Relaxed crystal structures

Li2CoSnS4 (Pc), relaxed in r2SCAN:
{"group": "Pn", "cell": {"a": 6.368, "b": 6.709, "c": 7.946, "beta": 90.01}, "sites": [["Li", "2a", 0, 0.3376, 0.25], ["Co", "2a", 0.0022, 0.3279, 0.7541], ["Li", "2a", -0.0004, 0.8363, 0.5029], ["Sn", "2a", 0.0046, 0.8284, 0], ["S", "2a", 0.3846, 0.3494, 0.2539], ["S", "2a", 0.3639, 0.3246, 0.7495], ["S", "2a", 0.3841, 0.8304, 0.4906], ["S", "2a", 0.3838, 0.8168, 0.0107]]}

Zn3CoO4 (Pmn21), relaxed in r2SCAN:
{"group": "Pmn2_1", "cell": {"a": 3.226, "b": 11.213, "c": 5.21}, "sites": [["Co", "2a", 0, 0.0398, 0], ["Zn", "2a", 0, 0.2085, 0.5029], ["Zn", "2a", 0, 0.5415, 0.003], ["Zn", "2a", 0, 0.709, 0.5027], ["O", "2a", 0, 0.0422, 0.3807], ["O", "2a", 0, 0.2075, 0.8821], ["O", "2a", 0, 0.5423, 0.3825], ["O", "2a", 0, 0.708, 0.8823]]}

(H3O)CoBr3 (P63), relaxed in r2SCAN:
{"group": "P6_3", "cell": {"a": 7.321, "c": 6.315}, "sites": [["Co", "2a", 0, 0, 0], ["O", "2b", "2/3", "1/3", 0.323], ["Br", "6c", 0.2364, 0.3118, 0.2514], ["H", "6c", 0.5287, 0.3224, 0.281]]}

(H3O)CoBr3 (P21), relaxed in r2SCAN:
{"group": "P2_1", "cell": {"a": 6.831, "b": 7.003, "c": 7.502, "beta": 112.69}, "sites": [["Co", "2a", 0.8412, 0.125, 0.8641], ["Br", "2a", 0.0497, -0.0461, 0.1623], ["Br", "2a", 0.4912, 0.1489, 0.8529], ["Br", "2a", 0.872, -0.0481, 0.6062], ["O", "2a", 0.5131, 0.1468, 0.273], ["H", "2a", 0.3768, 0.0825, 0.2535], ["H", "2a", 0.5291, 0.1452, 0.1441], ["H", "2a", 0.6352, 0.0764, 0.3775]]}
